Relaxed point defects in BiSb2Te3 (P-3m1)

Each is one defect in a periodic cell, named by the atoms that it adds and removes. Nearby atoms may have rearranged, and its site needn't be the most stable one. Unless it was free, the lattice is the bulk crystal's, which may come from another functional.

One Te vacancy (Bi14Sb28Te41), relaxed in r2SCAN+rVV10:
83
Lattice="8.6803 7.5173 0 10.8503 -3.7587 0 -4.3401 0 -24.4758" pbc="T T T"
Te 2.235 -1.246 -22.964
Te 4.354 2.442 -22.958
Te 8.646 2.448 -22.966
Te -0.07 2.525 -22.96
Te 13.065 2.556 -22.957
Te 6.468 6.323 -22.964
Bi 8.513 -0.092 -21.251
Bi 0.018 0 -21.273
Bi 10.838 3.742 -21.272
Bi 2.167 3.76 -21.268
Bi 6.499 3.777 -21.272
Bi 4.499 -0.093 -21.243
Bi 15.192 3.942 -21.241
Te 4.315 -2.517 -19.167
Te 8.705 -2.517 -19.168
Te 2.235 1.234 -19.231
Te 10.799 1.209 -19.232
Te 6.509 1.282 -19.167
Te 8.679 5.014 -19.182
Te 4.326 5.077 -19.233
Sb 0.033 2.476 -17.271
Sb 12.975 2.49 -17.274
Sb 4.348 2.552 -17.275
Sb 2.169 -1.251 -17.241
Sb 6.508 -1.25 -17.201
Sb 8.681 2.509 -17.24
Sb 6.51 6.266 -17.239
Te 0.016 -0.006 -15.57
Te 4.34 0.016 -15.582
Te 8.696 -0.005 -15.58
Te 2.171 3.758 -15.586
Te 6.515 3.776 -15.571
Te 10.84 3.752 -15.571
Te 15.18 3.751 -15.579
Sb 8.684 -2.504 -13.014
Sb 2.168 1.26 -12.995
Sb 6.507 1.259 -13.013
Sb 10.856 1.253 -12.996
Sb 4.337 5.008 -12.991
Sb 8.678 5.014 -12.99
Sb 13.02 5.008 -13.013
Sb 2.178 -1.251 -11.491
Sb 6.513 -1.252 -11.506
Sb 10.848 -1.253 -11.483
Sb 4.345 2.503 -11.482
Sb 8.679 2.501 -11.492
Sb 13.022 2.509 -11.484
Sb 6.507 6.271 -11.486
Te -0.003 -0.001 -8.907
Te 4.339 0 -8.906
Te 8.68 -0.002 -8.914
Te 13.018 -0.004 -8.907
Te 6.508 3.759 -8.908
Te 10.847 3.761 -8.906
Te 15.188 3.759 -8.909
Sb 8.681 -2.51 -7.245
Sb 2.172 1.253 -7.238
Sb 6.511 1.254 -7.235
Sb 10.85 1.251 -7.242
Sb 15.192 1.253 -7.235
Sb 8.681 5.006 -7.235
Sb 13.02 5.013 -7.233
Te 10.851 -1.255 -5.292
Te 6.5 -1.247 -5.294
Te 4.341 2.498 -5.297
Te 8.685 2.508 -5.296
Te 13.028 2.507 -5.291
Te 6.505 6.267 -5.297
Te 10.851 6.251 -5.288
Bi 0.001 0.002 -3.22
Bi 4.338 -0.004 -3.213
Bi 8.683 -0.002 -3.223
Bi 13.019 -0.004 -3.219
Bi 6.513 3.757 -3.23
Bi 10.855 3.754 -3.21
Bi 15.193 3.758 -3.213
Te 8.704 -2.495 -1.479
Te 10.851 1.222 -1.475
Te 2.15 1.263 -1.474
Te 6.509 1.256 -1.485
Te 15.201 1.254 -1.485
Te 8.682 5.002 -1.484
Te 13.024 5.009 -1.47
